Relaxed surfaces of RuTi4O2 (I4/mmm)

Miller indices refer to the conventional cell with roughly a = 3.0 Å, c = 18.5 Å. A slab's termination, or an adsorbate's site, needn't be the most stable one. Unless it was free, the lattice is the bulk crystal's, which may come from another functional.

A (001) slab (4 O, 2 Ru and 8 Ti atoms), relaxed in RPBE:
14
Lattice="4.2959 0 0 0 4.294 0 0 0 22.2459" pbc="T T F"
O 0 0 7.369
O 2.148 2.147 7.369
Ti 2.148 0 7.797
Ti 0 2.147 7.797
Ti 0 0 9.584
Ti 2.148 2.147 9.584
Ru 2.148 0 11.123
Ru 0 2.147 11.123
Ti 0 0 12.661
Ti 2.148 2.147 12.661
Ti 2.148 0 14.449
Ti 0 2.147 14.449
O 0 0 14.877
O 2.148 2.147 14.877

A (001) slab with H added as an adsorbate (1 H, 8 O, 4 Ru and 16 Ti atoms), relaxed in RPBE with the first 16 atoms held:
29
Lattice="4.2959 4.294 0 -4.2959 4.294 0 0 0 22.2459" pbc="T T F"
O 0 0 6.119
O -2.148 2.147 6.119
O 2.148 2.147 6.119
O 0 4.294 6.119
Ti 0 2.147 6.547
Ti -2.148 4.294 6.547
Ti 2.148 4.294 6.547
Ti 0 6.441 6.547
Ti 0 0 8.334
Ti -2.148 2.147 8.334
Ti 2.148 2.147 8.334
Ti 0 4.294 8.334
Ru 0 2.147 9.873
Ru -2.148 4.294 9.873
Ru 2.148 4.294 9.873
Ru 0 6.441 9.873
Ti 0 0.015 11.411
Ti -2.133 2.147 11.411
Ti 2.133 2.147 11.411
Ti 0 4.279 11.411
Ti -2.148 4.294 13.208
Ti 2.148 4.294 13.208
Ti 0 6.441 13.215
Ti 0 2.147 13.429
O 0 4.337 13.573
O -2.105 6.441 13.573
O 2.105 6.441 13.573
O 0 8.545 13.573
H 0 2.147 15.186

A (001) slab with H added as an adsorbate (1 H, 8 O, 4 Ru and 16 Ti atoms), relaxed in RPBE with the first 16 atoms held:
29
Lattice="4.2959 4.294 0 -4.2959 4.294 0 0 0 22.2459" pbc="T T F"
O 0 0 6.119
O -2.148 2.147 6.119
O 2.148 2.147 6.119
O 0 4.294 6.119
Ti 0 2.147 6.547
Ti -2.148 4.294 6.547
Ti 2.148 4.294 6.547
Ti 0 6.441 6.547
Ti 0 0 8.334
Ti -2.148 2.147 8.334
Ti 2.148 2.147 8.334
Ti 0 4.294 8.334
Ru 0 2.147 9.873
Ru -2.148 4.294 9.873
Ru 2.148 4.294 9.873
Ru 0 6.441 9.873
Ti 0.015 0.015 11.382
Ti 2.133 2.132 11.382
Ti -2.131 2.164 11.439
Ti -0.016 4.277 11.439
Ti 2.122 4.32 13.19
Ti 0.025 6.415 13.19
Ti 0.085 2.062 13.412
Ti -2.233 4.379 13.412
O 2.255 2.253 13.467
O 4.189 4.188 13.467
O 0.016 4.309 13.631
O 2.132 6.426 13.631
H 1.074 1.073 14.963
